Relaxed structures: amorphous Si63Al23B14 oxide

A learned potential made each cell by melting and quenching, and DFT then relaxed it at 0 K.

A cell of the glass, with its volume free (Al9B5O67Si23), relaxed in r2SCAN+rVV10:
104
Lattice="11.1993 0 0 0 11.1993 0 0 0 11.1993" pbc="T T T"
O 2.676 3.477 0.128
O 1.763 8.871 0.218
O 10.449 10.576 0.459
O 4.757 5.116 0.584
Si 1.27 2.856 0.692
Si 9.075 9.806 0.805
Si 2.67 10.028 0.919
Si 9.733 4.2 1.034
O 9.393 5.787 0.99
O 0.145 4 1.056
O 7.323 1.604 1.348
O 9.432 8.373 1.457
O 3.97 9.348 1.587
B 7.09 0.298 1.786
O 8.122 10.613 1.865
O 1.847 10.93 1.962
O 1.636 2.119 2.08
Si 5.106 4.933 2.096
Si 9.348 6.941 2.151
O 5.807 11.193 2.153
O 8.884 3.617 2.29
Si 7.554 2.73 2.487
O 6.194 3.739 2.532
B 1.874 0.913 2.647
Si 5.008 9.893 2.707
O 5.504 6.274 2.859
O 3.894 4.27 2.973
O 8 6.87 3.043
O 6.113 8.773 3.014
O 10.585 6.613 3.142
Si 6.544 7.319 3.544
O 0.685 8.915 3.496
O 1.987 6.47 3.651
O 7.613 1.966 3.881
Si 0.642 7.295 3.885
O 2.149 0.883 3.982
O 4.122 10.286 3.997
Al 2.614 4.934 4.073
Al 5.191 3.801 4.303
O 1.399 3.871 4.582
O 10.194 2.667 4.831
O 4.932 2.249 4.918
O 6.598 4.648 4.943
Si 2.958 10.994 4.867
Si 0.556 9.303 5.102
Al 8.673 2.049 5.218
O 6.436 7.39 5.163
O 4.015 4.915 5.254
O 0.381 7.703 5.502
O 10.524 10.258 5.536
Si 0.267 3.307 5.561
O 1.941 9.967 5.586
O 8.129 9.266 5.811
B 4.677 1.504 5.988
O 3.651 0.591 6.09
Si 6.753 8.529 6.28
O 8.535 0.662 6.363
Si 7.098 4.444 6.414
Si 9.188 10.313 6.447
O 7.707 2.943 6.474
O 10.93 4.629 6.464
O 5.588 9.579 6.507
O 0.826 2.268 6.67
Si 3.945 4.693 6.853
O 5.578 1.272 7.034
O 3.507 3.199 7.102
O 8.078 5.47 7.159
O 5.645 4.605 7.4
O 3.264 5.929 7.543
Al 7.257 1.502 7.571
O 7.012 7.786 7.726
Al 5.314 10.766 7.72
Al 2.042 2.651 7.821
O 9.459 9.996 7.992
Si 11.079 4.543 8.058
Si 7.68 6.489 8.377
O 1.408 4.212 8.514
O 6.944 11.124 8.476
O 3.889 10.447 8.618
O 10.023 3.51 8.666
O 11.171 6.103 8.732
Al 2.05 6.242 8.763
O 1.919 7.99 8.822
O 2.428 1.449 8.942
B 5.643 4.826 8.875
O 7.58 2.518 8.973
O 8.972 6.835 9.25
Al 8.427 10.616 9.248
O 6.599 5.664 9.32
B 10.306 7.063 9.31
Si 2.757 0.001 9.432
O 4.605 4.242 9.486
O 1.116 10.467 9.515
O 9.519 0.979 9.626
Si 9.043 2.608 9.598
Si 1.124 8.79 9.925
O 10.813 8.144 9.954
O 2.678 5.891 10.333
Al 11.059 0.391 10.432
Si 3.588 4.673 10.739
O 8.205 9.687 10.65
O 0.589 1.86 10.851
O 9.08 3.386 10.997
O 3.15 11.098 10.994

A cell of the glass, with its volume free (Al7B5O62Si22), relaxed in r2SCAN+rVV10:
96
Lattice="10.9116 0 0 0 10.9116 0 0 0 10.9116" pbc="T T T"
O 4.372 1.424 0.052
O 1.672 4.614 0.228
Si 5.657 0.473 0.326
Si 7.203 3.017 0.288
O 6.825 1.503 0.739
Al 0.069 4.082 0.682
O 1.865 0.929 0.842
Si 2.537 5.841 0.768
Al 6.524 8.697 1.042
Al 0.23 1.28 1.164
Si 10.854 6.976 1.196
O 8.101 9.315 1.186
O 5.455 10.069 1.187
O 1.571 6.974 1.394
O 7.967 3.742 1.507
O 10.284 5.493 1.498
O 10.116 10.905 1.514
O 3.547 5.289 1.926
O 10.289 8.22 2.046
O 0.032 2.849 2.085
Si 9.391 9.602 2.087
O 6.356 7.478 2.225
Si 7.818 3.919 3.117
Si 3.857 5.173 3.463
O 6.942 5.225 3.47
Si 10.694 3.379 3.626
Si 6.414 6.73 3.599
O 4.758 1.437 3.674
O 7.15 2.58 3.674
O 0.889 4.588 3.685
O 9.083 9.87 3.688
O 9.258 4.083 3.789
O 2.284 8.552 3.769
O 1.286 10.721 3.755
B 3.871 2.462 3.883
O 4.434 3.773 3.884
O 4.755 6.514 3.927
O 2.594 2.33 4.146
B 1.437 9.5 4.289
Si 6.191 1.542 4.43
O 6.87 0.088 4.468
O 2.663 5.817 4.469
Al 3.346 7.541 4.582
O 0.006 2.235 4.678
B 1.378 5.272 4.701
Al 1.416 1.22 4.768
O 6.959 7.48 4.88
Si 8.292 10.398 4.981
O 0.78 9.184 5.522
O 9.002 0.641 5.913
O 5.891 2.124 5.908
O 0.813 5.496 5.884
O 3.768 8.047 6.139
B 7.241 8.073 6.102
O 7.995 9.219 6.059
O 1.654 0.605 6.384
Si 0.987 10.14 6.844
O 3.533 2.722 7.125
Si 5.007 2.003 7.241
O 6.809 7.569 7.27
Si 9.399 0.706 7.488
Si 1.123 5.563 7.468
Si 2.99 8.004 7.521
O 4.789 0.441 7.593
O 10.548 10.484 7.714
O 2.392 6.531 7.804
O 1.979 9.216 7.785
O 1.426 4.069 7.998
O 10.697 6.219 8.048
O 9.906 2.184 8.06
O 5.782 2.996 8.318
O 8.04 0.515 8.397
Si 2.663 3.119 8.451
O 4.242 8.267 8.654
Al 4.536 10.194 8.831
O 5.391 5.756 8.933
Al 7.369 7.64 8.913
B 7.468 10.419 9.088
O 7.988 9.217 9.191
O 2.248 1.83 9.311
Si 5.232 4.148 9.324
O 8.345 6.308 9.313
O 3.636 4.003 9.407
Si 9.902 6.103 9.449
Si 9.698 2.9 9.495
Si 4.761 7.03 9.723
O 6.13 10.667 9.701
O 10.15 4.488 9.839
O 8.154 2.884 9.908
O 3.239 10.369 9.918
O 6.082 7.781 10.34
Si 2.857 0.9 10.527
O 10.59 7.126 10.485
O 10.63 2.354 10.701
O 3.551 6.629 10.659
O 5.948 3.943 10.762

A cell of the glass, with its volume free (Al7B5O62Si22), relaxed in r2SCAN+rVV10:
96
Lattice="11.0327 0 0 0 11.0327 0 0 0 11.0327" pbc="T T T"
O 5.584 5.713 0.123
O 10.419 10.39 0.081
Si 5.35 1.476 0.15
O 4.854 3.024 0.281
O 6.941 1.46 0.409
B 0.258 0.332 0.593
B 9.645 6.415 0.556
O 9.267 2.179 0.996
O 3.192 6.897 1.044
O 8.887 7.396 1.119
O 10.053 5.33 1.323
O 4.685 0.705 1.404
Si 7.798 2.145 1.591
O 0.953 0.106 1.738
O 7.227 3.632 1.986
B 2.853 6.617 2.291
Al 7.984 7.337 2.572
O 1.834 5.878 2.737
O 6.332 7.695 2.746
Si 9.815 5.006 2.849
Si 4.534 1.199 2.943
O 7.726 1.281 2.953
Si 1.538 0.464 3.213
O 2.969 1.199 3.216
O 5.108 2.695 3.225
O 10.137 3.537 3.205
Si 6.268 3.819 3.308
O 5.521 5.25 3.344
O 8.409 5.737 3.413
O 3.713 7.189 3.372
Si 5.314 6.819 3.586
O 5.465 0.228 3.886
O 10.547 6.11 3.946
O 1.874 10.04 3.902
O 0.534 1.3 4.119
Si 7.042 0.5 4.196
O 8.706 7.816 4.221
O 7.869 10.144 4.244
Al 1.252 5.858 4.363
Al 10.834 2.772 4.589
O 7.189 3.681 4.617
B 9.202 6.46 4.559
O 10.497 9.468 4.655
O 1.604 7.664 4.925
Si 1.026 9.227 4.978
Si 8.947 9.266 5.019
O 0.976 4.106 5.072
O 5.222 7.203 5.2
Al 3.35 7.268 5.339
O 2.829 5.568 5.385
O 7.249 1.311 5.58
O 9.525 2.645 5.685
O 3.177 2.744 5.694
Si 7.948 2.795 5.767
O 9.09 6.102 5.874
Si 2.348 4.103 6.017
O 1.297 9.687 6.501
B 4.208 2.458 6.579
O 8.685 9.304 6.591
O 4.996 3.523 6.874
Al 5.52 7.352 6.998
O 3.771 7.974 6.998
O 7.582 3.553 7.147
O 10.824 7.675 7.121
O 4.351 1.233 7.155
Si 9.676 6.533 7.333
O 6.008 5.798 7.482
O 2.13 4.273 7.554
O 6.383 8.689 7.628
Si 6.219 4.226 7.68
Si 0.597 8.931 7.767
O 10.332 5.254 8.026
Si 7.94 8.759 7.966
O 8.493 7.241 8.17
Si 3.322 8.684 8.493
O 10.777 10.028 8.547
O 3.406 10.301 8.541
Si 3.839 0.853 8.663
O 1.756 8.312 8.698
O 2.849 2.054 9.121
Al 2.414 3.778 9.186
O 6.173 3.845 9.254
O 8.359 9.652 9.26
O 9.3 1.062 9.511
O 4.191 7.839 9.532
Si 10.623 4.921 9.599
Si 9.686 10.523 9.635
O 5.042 0.805 9.764
O 3.727 4.865 9.828
O 9.72 3.61 9.922
O 1.073 4.515 9.989
O 10.058 6.315 10.3
Si 5.197 4.332 10.437
Si 9.931 2.157 10.549
Al 4.09 6.542 10.669
O 0.374 1.543 10.948

A cell of the glass, with its volume free (Al8B4O64Si23), relaxed in r2SCAN+rVV10:
99
Lattice="11.0725 0 0 0 11.0725 0 0 0 11.0725" pbc="T T T"
O 3.54 0.051 0.078
O 7.792 10.254 0.176
O 9.619 3.253 0.359
O 5.684 9.254 0.693
O 10.365 10.216 0.875
O 7.376 7.17 1.026
O 6.117 0.954 1.186
O 9.821 5.574 1.324
Al 4.662 10.866 1.282
Al 5.661 4.913 1.441
Si 8.919 10.375 1.488
Si 10.215 3.999 1.619
Si 8.391 6.193 1.813
Al 5.93 7.837 1.798
O 0.679 3.562 1.869
O 8.564 0.815 1.961
O 7.383 4.859 1.967
O 4.911 6.428 2.181
O 5.041 3.747 2.489
O 1.275 0.934 2.558
Si 7.06 1.075 2.594
O 2.619 7.469 2.736
O 8.446 9.395 2.68
O 3.787 10.752 2.74
O 3.033 2.64 2.754
Si 1.435 2.503 2.85
B 3.764 3.768 2.864
O 9.516 3.586 3.094
O 11.004 7.734 3.074
O 3.097 4.907 3.26
O 8.65 6.749 3.291
O 7.019 2.391 3.416
Al 7.759 3.891 3.433
Si 3.67 6.408 3.355
O 6.039 8.449 3.35
Si 2.365 11.066 3.435
O 6.59 10.95 3.536
Si 1.4 8.139 3.598
O 1.515 9.705 3.554
Si 7.188 9.459 3.804
Si 10.066 6.881 4.089
O 0.955 2.878 4.41
O 10.758 5.49 4.42
Al 10.53 3.824 4.674
O 7.632 4.848 4.823
O 2.498 0.671 4.872
O 3.905 6.725 4.937
O 1.462 7.507 5.092
O 7.543 9.188 5.305
O 9.738 7.724 5.443
Al 2.057 2.057 5.774
O 5.569 4.254 5.789
B 6.893 4.529 5.908
Si 2.737 7.181 6.033
O 9.723 3.356 6.107
O 3.422 2.957 6.306
O 3.09 8.6 6.686
Si 4.851 3.293 6.902
Al 6.949 9.173 6.909
Si 9.565 7.307 6.961
O 0.981 2.045 7.113
O 7.495 4.428 7.139
O 2.311 6.05 7.129
O 5.837 2.036 7.178
O 9.747 5.737 7.187
O 4.515 10.925 7.242
Si 9.101 4.239 7.288
O 7.169 10.782 7.478
O 8.011 7.748 7.559
O 5.464 8.568 7.608
Si 4.082 9.414 7.669
Si 5.865 0.575 7.853
O 10.565 8.045 7.999
O 4.828 4.099 8.315
Si 1.335 2.335 8.642
Si 2.115 5.508 8.677
O 9.336 3.745 8.799
O 1.853 3.906 8.805
O 3.219 9.641 9.034
O 2.41 1.213 9.142
O 6.349 6.181 9.067
Si 7.581 7.194 9.12
Si 5.009 5.255 9.4
O 3.516 5.968 9.425
O 0.793 6.217 9.384
O 5.824 0.617 9.492
Si 10.65 7.291 9.456
O 0.048 2.09 9.622
O 9.06 6.753 9.692
Si 9.638 2.629 9.928
O 7.039 8.539 9.85
Si 2.586 10.866 9.919
O 8.457 1.559 10.022
O 1.125 10.356 10.455
Al 7.055 0.854 10.636
O 10.899 8.355 10.631
O 5.339 4.733 10.878
B 6.826 9.274 10.928
B 0.119 9.65 10.981
